Relaxed structures from a DFT study of interstitial O in a stack of amorphous SiO2 between TiN(001) electrodes with 1.7 more O per nm²

They can include metastable forms and reference structures, such as a clean host or a free molecule. Learned potentials proposed many of the starting structures, and made any amorphous part.

A periodic cell (N65O93Si44Ti65, net moment 1 μB), relaxed in r2SCAN:
267
Lattice="10.79 0 0 0 10.79 0 -0.142 -1.2255 29.3194" pbc="T T T"
N 3.252 2.71 0.04
N 4.92 5.183 0.027
N 2.412 6.906 0.02
Ti 4.448 7.334 0.035
N 4.022 9.347 0.034
N 8.268 10.193 0.04
N 1.568 0.228 0.104
Ti 3.644 0.578 0.079
N 5.762 1.047 0.103
Ti 7.852 1.399 0.11
N 9.947 1.881 0.091
Ti 9.603 3.975 0.084
N 0.796 4.367 0.05
Ti 2.837 4.781 0.148
N 9.052 6.053 0.142
N 6.603 7.722 0.101
N 10.705 8.534 0.127
Ti 1.216 2.3 0.183
Ti 8.664 8.142 0.201
Ti 10.308 10.624 0.21
N 3.686 0.639 2.132
Ti 5.755 1.061 2.146
N 7.827 1.488 2.141
Ti 3.328 2.714 2.145
N 5.361 3.139 2.103
N 9.48 3.965 2.14
N 2.855 4.802 2.127
Ti 4.96 5.204 2.119
N 7.001 5.618 2.108
N 0.359 6.456 2.144
N 4.498 7.277 2.126
N 2.016 8.943 2.149
Ti 4.065 9.354 2.142
N 6.16 9.774 2.131
Ti 1.62 0.172 2.195
Ti 9.897 1.917 2.193
N 1.204 2.304 2.151
Ti 0.744 4.417 2.183
Ti 9.064 6.011 2.185
Ti 2.435 6.922 2.158
Ti 6.547 7.677 2.175
N 8.658 8.116 2.18
Ti -0.005 8.503 2.21
Ti 8.222 10.209 2.187
N 10.315 10.604 2.187
Ti 7.405 3.555 2.255
Ti 3.7 0.649 4.216
N 3.273 2.721 4.247
Ti 9.51 3.978 4.248
Ti 2.855 4.803 4.235
Ti 6.983 5.644 4.24
N 1.615 0.224 4.282
N 5.751 1.056 4.26
Ti 7.822 1.452 4.289
N 9.91 1.893 4.308
Ti 1.21 2.305 4.297
Ti 5.321 3.145 4.306
N 7.422 3.562 4.272
N 0.781 4.391 4.283
N 4.926 5.216 4.253
N 9.075 6.04 4.294
Ti 0.368 6.462 4.288
N 2.429 6.882 4.276
Ti 4.503 7.286 4.274
N 6.577 7.708 4.284
Ti 8.658 8.12 4.309
N 10.744 8.517 4.291
N 4.093 9.365 4.275
Ti 6.18 9.765 4.275
N 8.24 10.183 4.292
Ti 10.31 10.588 4.288
Ti 2.017 8.947 4.354
Ti 3.246 2.713 6.333
N 10.321 -0.189 6.419
Ti 1.648 0.22 6.39
N 3.694 0.661 6.412
Ti 5.749 1.055 6.37
N 7.834 1.487 6.422
Ti 9.908 1.908 6.354
N 1.19 2.308 6.36
N 5.353 3.153 6.388
Ti 7.463 3.596 6.386
Ti 0.721 4.395 6.396
N 2.853 4.807 6.401
Ti 4.965 5.241 6.384
N 7.001 5.631 6.43
Ti 9.05 5.995 6.401
N 0.359 6.452 6.444
Ti 2.449 6.884 6.391
N 4.505 7.299 6.424
Ti 6.568 7.68 6.391
N 8.66 8.102 6.407
Ti 10.746 8.511 6.393
N 2.032 8.945 6.442
Ti 4.112 9.394 6.4
N 6.176 9.776 6.412
Ti 8.227 10.19 6.389
N 9.491 3.951 6.452
Ti 10.299 -0.326 8.448
Ti 7.781 1.457 8.413
Ti 1.287 2.316 8.374
N 3.262 2.766 8.352
Ti 5.327 3.169 8.356
N 0.762 4.335 8.421
Ti 2.876 4.787 8.443
Ti 8.654 8.091 8.402
N 1.634 0.225 8.462
N 5.785 1.089 8.486
N 7.411 3.573 8.513
N 4.917 5.231 8.53
N 9.057 6.052 8.525
N 2.472 6.874 8.492
Ti 4.494 7.302 8.467
N 6.576 7.704 8.454
N 10.732 8.501 8.533
Ti 2.031 8.98 8.471
N 4.095 9.427 8.476
N 8.258 10.187 8.482
Ti 6.194 9.796 8.609
Ti 3.736 0.721 8.706
Ti 0.404 6.466 8.654
Ti 9.421 4.107 8.824
Ti 6.94 5.676 8.813
N 9.876 1.807 8.99
O 0.667 6.099 10.445
O 3.704 1.446 10.463
O 1.212 2.139 10.467
O 6.297 9.685 10.456
Si 10.498 1.487 10.581
O 6.912 5.926 10.644
O 10.533 -0.174 10.662
O 9.392 4.189 10.685
O 2.703 4.137 10.761
O 4.153 8.11 10.915
O 1.739 8.86 10.952
Si 2.688 2.466 11.204
Si 1.601 5.232 11.429
Si 5.413 9.003 11.577
Si 2.812 7.937 11.844
Si 0.716 9.856 11.8
O 9.891 2.066 11.949
O 8.581 7.648 11.861
Si 7.213 6.743 11.998
Si 9.947 3.7 12.131
O 2.496 6.386 12.127
O 0.647 4.319 12.351
O 6.108 7.826 12.415
O 1.45 0.269 12.499
O 4.882 10.133 12.587
O 2.737 2.298 12.767
O 10.704 8.858 12.751
Si 9.408 8.042 13.218
O 7.33 5.794 13.3
O 2.948 8.625 13.292
O 9.145 4.015 13.482
Si 1.943 1.199 13.878
O 9.763 6.6 13.897
Si 3.972 9.77 13.888
Si 8.659 5.405 14.135
O 8.588 8.958 14.274
O 3.213 0.268 14.43
O 0.606 0.543 14.761
O 1.652 2.539 14.809
O 4.918 9.039 14.971
O 8.365 5.289 15.715
Si 8.615 9.151 15.903
Si 0.301 0.363 16.318
O 9.823 -0.686 16.389
O 7.104 9.603 16.376
O 9.008 7.715 16.514
Si 5.531 9.119 16.459
Si 9.078 6.164 16.884
O 1.742 0.01 17.028
O 10.556 5.558 17.114
O 10.512 1.622 17.163
O 5.538 7.651 17.189
O 4.46 10.064 17.259
Si 2.956 -0.586 17.902
O 2.353 8.718 18.21
O 8.375 6.07 18.328
O 1.881 6.028 18.426
Si 0.518 5.149 18.498
Si 10.529 2.137 18.681
O 0.56 3.543 18.67
Si 5.525 7.278 18.77
O 6.021 5.743 19.014
Si 2.49 7.381 19.081
O 3.266 0.327 19.227
O 8.982 2.22 19.235
O 4.049 7.203 19.396
O 6.272 8.551 19.497
O 0.525 1.094 19.648
O 6.878 0.481 19.745
O 10.448 5.629 19.809
Si 8.922 6.145 19.848
O 6.628 3.129 19.955
Si 7.669 1.87 20.134
Si 6.443 4.731 20.218
O 8.934 7.642 20.407
O 1.78 7.647 20.522
Si 6.347 9.877 20.455
O 7.906 5.235 20.729
Si 3.464 0.222 20.833
O 10.136 9.885 20.882
Si 0.488 0.239 21.017
O 2.448 5.106 21.003
O 4.841 -0.654 21.07
O 1.991 -0.316 21.349
O 5.28 4.943 21.321
Si 9.007 8.867 21.439
O 7.518 9.518 21.547
O 3.685 1.597 21.7
O 8.157 1.658 21.688
Si 1.992 6.555 21.682
Si 3.816 5.116 21.938
O -0.022 1.21 22.214
O 3.42 6.608 22.535
O 0.708 6.559 22.613
Si 9.325 1.614 22.814
O 9.508 8.348 22.896
O 3.629 3.954 23.014
Si 3.672 2.354 23.133
O 9.106 5.801 23.191
O 9.494 3.123 23.379
Si 10.187 6.981 23.435
O 7.08 4.053 23.723
O 5.124 2.118 23.885
Si 8.662 4.415 23.879
O 9.004 0.553 24.037
O 2.302 2.02 23.96
Si 6.107 3.135 24.665
O -0.085 7.202 24.96
O 3.869 0.112 25.109
O 1.758 9.205 25.061
Si 1.423 2.156 25.306
O 9.058 4.683 25.422
Si 9.671 0.212 25.495
O 0.285 1.029 25.504
O 0.68 3.566 25.535
O 5.139 4.148 25.495
O 4.125 8.227 25.534
O 6.291 6.597 25.569
O 7.125 2.413 25.7
Si 3.204 9.521 25.681
Si 0.533 8.419 25.83
O 10.087 9.49 25.93
Si 10.217 4.151 26.392
Si 5.809 5.268 26.423
Si 5.296 7.579 26.416
O 2.488 1.949 26.534
Si 3.741 0.915 26.56
O 8.598 0.615 26.671
Si 7.961 2.096 27.04
O 3.242 -0.568 27.24
O 4.993 1.578 27.249
O 9.402 2.953 27.228
O 4.658 6.205 27.236
O 1.229 7.966 27.221
O 6.905 4.642 27.377
O -0.01 5.227 27.409
O 6 8.612 27.376
N 7.381 2.153 28.684
Ti 1.738 7.737 29.032
Ti 5.125 1.862 29.151
Ti 6.86 4.514 29.27
Ti 0.207 5.261 29.26
Ti 6.083 8.551 29.273

A periodic cell (N65O93Si44Ti65, net moment 1.4 μB), relaxed in HSE06:
267
Lattice="10.79 0 0 0 10.79 0 -0.142 -1.2255 29.3194" pbc="T T T"
Ti 7.022 5.797 0.002
Ti 0.34 6.485 -0.001
Ti 6.266 9.754 0.017
N 8.277 10.194 0.044
N 1.557 0.215 0.138
Ti 3.646 0.564 0.134
N 5.769 1.046 0.137
Ti 7.815 1.373 0.148
N 9.95 1.879 0.144
N 3.248 2.695 0.061
Ti 9.63 3.929 0.12
N 0.794 4.347 0.088
N 4.909 5.17 0.066
N 2.409 6.92 0.052
Ti 4.377 7.34 0.06
N 6.615 7.723 0.144
N 3.984 9.329 0.062
Ti 1.24 2.302 0.222
Ti 2.827 4.752 0.2
N 9.043 6.055 0.173
Ti 8.677 8.173 0.24
N 10.708 8.534 0.166
Ti 10.287 10.625 0.273
N 3.691 0.636 2.144
N 5.354 3.135 2.127
N 9.47 3.961 2.138
N 2.849 4.794 2.147
Ti 4.98 5.2 2.137
N 7.002 5.612 2.103
N 0.353 6.446 2.15
N 4.499 7.262 2.127
N 6.152 9.767 2.144
Ti 1.646 0.146 2.219
Ti 5.729 1.058 2.162
N 7.821 1.485 2.164
Ti 9.891 1.933 2.246
N 1.203 2.297 2.163
Ti 3.332 2.712 2.162
Ti 0.716 4.418 2.215
Ti 9.045 5.991 2.216
Ti 2.434 6.927 2.204
Ti 6.535 7.65 2.213
N 8.66 8.112 2.198
Ti 0.02 8.494 2.249
N 2.009 8.935 2.181
Ti 4.046 9.345 2.171
Ti 8.214 10.215 2.196
N 10.314 10.603 2.214
Ti 7.406 3.55 2.279
Ti 3.714 0.657 4.181
Ti 9.528 3.953 4.224
Ti 2.851 4.766 4.204
N 4.921 5.213 4.247
Ti 6.984 5.656 4.214
Ti 6.216 9.74 4.242
N 1.608 0.223 4.286
N 5.749 1.046 4.259
Ti 7.808 1.411 4.316
N 9.911 1.884 4.313
Ti 1.249 2.298 4.34
N 3.271 2.704 4.255
Ti 5.283 3.16 4.33
N 7.421 3.558 4.276
N 0.78 4.383 4.298
N 9.079 6.037 4.297
Ti 0.368 6.469 4.271
N 2.417 6.885 4.283
Ti 4.478 7.264 4.288
N 6.57 7.706 4.282
Ti 8.656 8.158 4.344
N 10.743 8.513 4.291
N 4.091 9.36 4.283
N 8.238 10.181 4.304
Ti 10.273 10.568 4.262
Ti 1.999 8.973 4.397
Ti 9.878 1.907 6.328
Ti 3.247 2.689 6.326
N 10.309 -0.193 6.428
Ti 1.67 0.199 6.372
N 3.699 0.668 6.402
Ti 5.766 1.056 6.371
N 7.823 1.481 6.4
N 1.18 2.302 6.357
N 5.357 3.142 6.367
Ti 7.479 3.596 6.365
N 9.493 3.944 6.442
Ti 0.688 4.402 6.382
N 2.853 4.795 6.403
Ti 4.989 5.217 6.356
N 6.995 5.63 6.422
Ti 9.03 5.972 6.362
N 0.358 6.446 6.438
Ti 2.466 6.899 6.352
N 4.504 7.287 6.408
Ti 6.55 7.668 6.362
N 8.658 8.09 6.386
Ti -0.03 8.502 6.372
N 2.032 8.935 6.438
Ti 4.096 9.405 6.376
N 6.181 9.77 6.397
Ti 8.209 10.181 6.384
Ti 1.321 2.294 8.335
N 3.275 2.76 8.348
Ti 5.306 3.189 8.318
Ti 10.273 -0.35 8.441
N 1.634 0.218 8.443
Ti 7.785 1.424 8.374
N 0.765 4.327 8.377
Ti 2.872 4.765 8.411
N 2.476 6.865 8.443
Ti 4.494 7.248 8.408
N 6.563 7.7 8.423
Ti 8.657 8.105 8.355
Ti 2.025 9.007 8.418
N 4.098 9.427 8.435
N 5.78 1.075 8.462
N 7.425 3.575 8.472
N 4.917 5.236 8.502
N 9.056 6.038 8.486
N 10.733 8.496 8.518
N 8.25 10.181 8.471
Ti 0.414 6.476 8.616
Ti 6.183 9.762 8.595
Ti 3.763 0.744 8.699
Ti 9.404 4.127 8.794
Ti 6.947 5.693 8.782
N 9.867 1.797 8.957
O 3.688 1.44 10.448
O 1.204 2.148 10.429
O 0.686 6.091 10.389
O 6.269 9.661 10.425
Si 10.492 1.497 10.543
O 10.536 -0.161 10.64
O 9.392 4.19 10.637
O 6.926 5.931 10.6
O 2.7 4.137 10.736
O 4.116 8.121 10.903
O 1.712 8.864 10.974
Si 2.672 2.466 11.178
Si 1.599 5.234 11.398
Si 5.387 8.986 11.553
O 8.554 7.664 11.845
Si 2.79 7.942 11.845
Si 0.7 9.878 11.802
O 9.879 2.078 11.906
Si 7.202 6.739 11.965
Si 9.937 3.708 12.087
O 2.474 6.388 12.113
O 0.634 4.327 12.309
O 6.077 7.798 12.373
O 1.432 0.285 12.505
O 4.889 10.118 12.573
O 2.707 2.312 12.74
O 10.659 8.896 12.742
Si 9.376 8.062 13.2
O 7.321 5.787 13.263
O 2.952 8.617 13.295
O 9.142 4.031 13.437
Si 1.964 1.221 13.879
O 9.743 6.619 13.864
Si 3.979 9.765 13.874
Si 8.652 5.415 14.1
O 8.553 8.967 14.259
O 3.226 0.268 14.399
O 0.623 0.616 14.763
O 1.806 2.559 14.861
O 4.925 9.049 14.965
O 8.372 5.303 15.68
Si 8.607 9.168 15.884
O 9.825 -0.67 16.343
Si 0.303 0.379 16.305
O 7.102 9.621 16.37
O 9.01 7.733 16.488
Si 5.529 9.138 16.452
Si 9.084 6.18 16.848
O 1.734 0.006 17.023
O 10.563 5.579 17.079
O 4.449 -0.714 17.246
O 10.506 1.621 17.164
O 5.539 7.674 17.183
Si 2.951 -0.576 17.9
O 2.353 8.731 18.219
O 8.379 6.074 18.288
O 1.88 6.039 18.407
Si 0.515 5.165 18.465
O 0.544 3.561 18.642
Si 10.522 2.152 18.674
Si 5.523 7.299 18.761
O 6.032 5.771 19.006
Si 2.49 7.385 19.073
O 3.27 0.336 19.225
O 8.977 2.231 19.222
O 4.048 7.204 19.376
O 6.257 8.576 19.49
O 0.519 1.122 19.65
O 6.877 0.505 19.754
O 10.447 5.652 19.77
Si 8.925 6.172 19.805
O 6.641 3.159 19.951
Si 7.671 1.893 20.13
Si 6.457 4.761 20.207
O 8.941 7.675 20.346
O 1.789 7.636 20.519
Si 6.349 9.896 20.451
O 7.919 5.275 20.704
Si 3.47 0.239 20.833
O 10.146 9.901 20.882
Si 0.49 0.261 21.012
O 2.474 5.103 21
O 4.846 -0.635 21.068
O 1.993 -0.291 21.34
O 5.303 4.975 21.315
Si 9.016 8.87 21.41
O 7.529 9.522 21.527
O 3.699 1.598 21.72
O 8.169 1.689 21.68
Si 2.001 6.543 21.676
Si 3.838 5.124 21.934
O -0.019 1.229 22.208
O 3.422 6.607 22.535
O 0.71 6.53 22.596
Si 9.329 1.629 22.809
O 9.514 8.32 22.854
O 3.669 3.96 23.007
Si 3.699 2.364 23.148
O 9.113 5.791 23.23
O 9.5 3.125 23.399
Si 10.199 6.971 23.422
O 7.098 4.053 23.781
O 5.142 2.127 23.911
Si 8.678 4.41 23.925
O 9.005 0.558 24.019
O 2.336 2.048 23.987
Si 6.119 3.135 24.709
O -0.057 7.214 24.937
O 1.794 9.195 25.091
O 3.891 0.11 25.155
Si 1.439 2.156 25.32
Si 9.683 0.218 25.468
O 0.295 1.032 25.464
O 5.146 4.146 25.534
O 9.087 4.669 25.464
O 0.698 3.559 25.58
O 6.299 6.587 25.635
O 4.153 8.223 25.579
Si 3.234 9.515 25.717
O 7.123 2.409 25.751
Si 0.542 8.427 25.82
O 10.101 9.496 25.886
Si 10.237 4.136 26.441
Si 5.808 5.258 26.475
Si 5.31 7.574 26.475
Si 3.737 0.903 26.604
O 2.475 1.919 26.563
O 8.633 0.617 26.657
Si 7.98 2.074 27.073
O 1.192 7.97 27.235
O 3.25 -0.581 27.274
O 4.974 1.583 27.299
O 9.414 2.942 27.274
O 4.659 6.199 27.287
O 6.891 4.631 27.435
O 6.004 8.597 27.441
O 0.008 5.199 27.469
N 7.404 2.1 28.711
Ti 1.703 7.746 29.017
Ti 5.096 1.868 29.184

A periodic cell (N65O93Si44Ti65, net moment 1 μB), relaxed in HSE06:
267
Lattice="10.79 0 0 0 10.79 0 -0.142 -1.2255 29.3194" pbc="T T T"
Ti 7.021 5.795 0.003
Ti 0.341 6.486 -0.002
Ti 6.266 9.754 0.017
N 8.278 10.193 0.042
N 1.556 0.215 0.138
Ti 3.648 0.567 0.135
N 5.769 1.046 0.134
Ti 7.816 1.372 0.148
N 9.951 1.879 0.143
N 3.251 2.694 0.064
Ti 9.632 3.93 0.12
N 0.795 4.346 0.087
N 4.91 5.168 0.063
N 2.411 6.92 0.052
Ti 4.376 7.34 0.058
N 6.615 7.722 0.143
N 3.985 9.329 0.062
Ti 1.238 2.299 0.221
Ti 2.829 4.75 0.2
N 9.044 6.054 0.172
Ti 8.677 8.173 0.239
N 10.708 8.533 0.165
Ti 10.287 10.624 0.272
N 3.692 0.636 2.145
N 5.353 3.134 2.122
N 9.472 3.961 2.138
N 2.85 4.793 2.147
Ti 4.98 5.199 2.134
N 7.003 5.611 2.103
N 0.355 6.446 2.148
N 4.5 7.261 2.125
N 6.152 9.767 2.142
Ti 1.647 0.146 2.217
Ti 5.729 1.06 2.16
N 7.822 1.484 2.164
Ti 9.891 1.932 2.245
N 1.204 2.297 2.161
Ti 3.332 2.711 2.167
Ti 0.718 4.418 2.213
Ti 9.048 5.99 2.215
Ti 2.434 6.926 2.203
Ti 6.536 7.648 2.211
N 8.661 8.111 2.197
Ti 0.021 8.494 2.249
N 2.009 8.935 2.18
Ti 4.048 9.345 2.17
Ti 8.214 10.215 2.195
N 10.315 10.603 2.213
Ti 7.408 3.55 2.278
Ti 3.717 0.658 4.18
Ti 9.527 3.953 4.224
Ti 2.852 4.766 4.202
N 4.923 5.213 4.247
Ti 6.985 5.656 4.21
Ti 6.217 9.739 4.239
N 1.608 0.222 4.285
N 5.75 1.046 4.259
Ti 7.809 1.41 4.316
N 9.912 1.884 4.312
Ti 1.248 2.298 4.339
N 3.272 2.704 4.255
Ti 5.286 3.16 4.33
N 7.422 3.558 4.275
N 0.781 4.382 4.297
N 9.079 6.036 4.296
Ti 0.369 6.468 4.27
N 2.419 6.885 4.281
Ti 4.48 7.263 4.29
N 6.571 7.706 4.281
Ti 8.657 8.157 4.343
N 10.744 8.513 4.29
N 4.092 9.359 4.282
N 8.239 10.181 4.303
Ti 10.273 10.567 4.262
Ti 2.001 8.972 4.395
Ti 9.878 1.906 6.329
Ti 3.249 2.689 6.323
N 10.31 -0.193 6.426
Ti 1.671 0.199 6.371
N 3.7 0.667 6.4
Ti 5.768 1.055 6.371
N 7.824 1.481 6.398
N 1.181 2.303 6.356
N 5.358 3.142 6.367
Ti 7.48 3.596 6.363
N 9.494 3.943 6.442
Ti 0.689 4.401 6.381
N 2.855 4.795 6.401
Ti 4.99 5.218 6.357
N 6.995 5.63 6.42
Ti 9.032 5.973 6.361
N 0.359 6.446 6.437
Ti 2.466 6.898 6.351
N 4.505 7.287 6.406
Ti 6.551 7.668 6.362
N 8.659 8.09 6.385
Ti -0.029 8.502 6.371
N 2.033 8.934 6.437
Ti 4.097 9.405 6.374
N 6.182 9.77 6.396
Ti 8.209 10.18 6.384
Ti 1.322 2.295 8.333
N 3.276 2.76 8.346
Ti 5.307 3.191 8.317
Ti 10.274 -0.35 8.439
N 1.634 0.217 8.441
Ti 7.786 1.423 8.372
N 0.767 4.328 8.376
Ti 2.871 4.764 8.41
N 2.477 6.865 8.442
Ti 4.495 7.247 8.405
N 6.565 7.7 8.424
Ti 8.658 8.105 8.354
Ti 2.026 9.008 8.416
N 4.099 9.426 8.434
N 5.782 1.074 8.462
N 7.426 3.576 8.472
N 4.918 5.236 8.5
N 9.056 6.038 8.485
N 10.734 8.495 8.516
N 8.251 10.181 8.47
Ti 0.416 6.476 8.615
Ti 6.184 9.761 8.596
Ti 3.765 0.744 8.696
Ti 9.404 4.127 8.792
Ti 6.949 5.694 8.783
N 9.869 1.798 8.954
O 3.69 1.441 10.445
O 1.206 2.149 10.427
O 0.687 6.091 10.389
O 6.268 9.662 10.426
Si 10.494 1.498 10.541
O 10.534 -0.161 10.637
O 9.395 4.189 10.634
O 6.925 5.931 10.602
O 2.702 4.138 10.736
O 4.114 8.125 10.906
O 1.71 8.864 10.974
Si 2.675 2.466 11.176
Si 1.601 5.234 11.397
Si 5.386 8.988 11.555
O 8.551 7.664 11.847
Si 2.788 7.944 11.847
Si 0.696 9.877 11.8
O 9.88 2.078 11.904
Si 7.2 6.739 11.967
Si 9.94 3.708 12.085
O 2.474 6.39 12.114
O 0.636 4.326 12.308
O 6.074 7.798 12.375
O 1.423 0.288 12.502
O 4.89 10.119 12.577
O 2.712 2.307 12.737
O 10.657 8.895 12.741
Si 9.373 8.062 13.201
O 7.32 5.787 13.264
O 2.949 8.621 13.296
O 9.142 4.032 13.434
Si 1.955 1.218 13.874
O 9.742 6.619 13.866
Si 3.976 9.768 13.876
Si 8.652 5.413 14.099
O 8.554 8.968 14.262
O 3.222 0.272 14.398
O 0.623 0.6 14.766
O 1.767 2.567 14.832
O 4.92 9.052 14.968
O 8.374 5.297 15.679
Si 8.605 9.165 15.887
Si 0.302 0.372 16.309
O 9.823 -0.676 16.351
O 7.099 9.62 16.372
O 9.002 7.728 16.49
Si 5.527 9.137 16.456
Si 9.082 6.176 16.849
O 1.732 0.004 17.029
O 10.563 5.581 17.081
O 10.505 1.617 17.166
O 5.536 7.673 17.186
O 4.447 -0.716 17.251
Si 2.95 -0.578 17.906
O 2.351 8.728 18.224
O 8.378 6.067 18.289
O 1.879 6.037 18.412
Si 0.513 5.164 18.467
O 0.541 3.559 18.643
Si 10.52 2.149 18.675
Si 5.521 7.298 18.764
O 6.031 5.77 19.01
Si 2.488 7.382 19.078
O 3.269 0.334 19.23
O 8.976 2.228 19.224
O 4.046 7.202 19.381
O 6.255 8.575 19.493
O 0.518 1.122 19.654
O 6.874 0.504 19.757
O 10.446 5.65 19.772
Si 8.923 6.17 19.806
O 6.641 3.158 19.954
Si 7.67 1.892 20.133
Si 6.456 4.76 20.211
O 8.94 7.674 20.345
O 1.788 7.633 20.524
Si 6.347 9.895 20.455
O 7.917 5.274 20.707
Si 3.468 0.237 20.838
O 10.145 9.899 20.883
Si 0.489 0.259 21.015
O 2.475 5.101 21.005
O 4.844 -0.637 21.073
O 1.992 -0.292 21.344
O 5.302 4.973 21.32
Si 9.015 8.868 21.41
O 7.528 9.521 21.529
O 3.698 1.598 21.724
O 8.167 1.687 21.683
Si 2.001 6.541 21.681
Si 3.839 5.123 21.939
O -0.022 1.225 22.213
O 3.422 6.606 22.539
O 0.71 6.527 22.601
Si 9.327 1.627 22.812
O 9.514 8.318 22.854
O 3.669 3.959 23.012
Si 3.698 2.363 23.151
O 9.111 5.79 23.231
O 9.498 3.123 23.402
Si 10.198 6.969 23.424
O 7.096 4.051 23.781
O 5.14 2.126 23.915
Si 8.677 4.409 23.926
O 9.001 0.557 24.023
O 2.334 2.047 23.989
Si 6.117 3.135 24.711
O -0.061 7.214 24.939
O 1.791 9.195 25.091
O 3.888 0.109 25.155
Si 1.436 2.155 25.322
Si 9.681 0.218 25.472
O 0.292 1.032 25.466
O 5.146 4.147 25.536
O 9.085 4.669 25.465
O 0.696 3.558 25.581
O 6.299 6.588 25.634
O 4.151 8.222 25.579
Si 3.231 9.514 25.717
O 7.121 2.408 25.753
Si 0.54 8.427 25.822
O 10.099 9.496 25.891
Si 10.235 4.136 26.442
Si 5.809 5.259 26.475
Si 5.309 7.575 26.475
Si 3.734 0.901 26.604
O 2.472 1.917 26.565
O 8.63 0.616 26.661
Si 7.978 2.075 27.075
O 1.192 7.969 27.236
O 3.248 -0.581 27.275
O 4.971 1.583 27.298
O 9.413 2.942 27.275
O 4.659 6.199 27.287
O 6.893 4.632 27.435
O 6.004 8.598 27.44
O 0.007 5.2 27.469
N 7.401 2.101 28.712
Ti 1.704 7.747 29.018
Ti 5.099 1.867 29.178
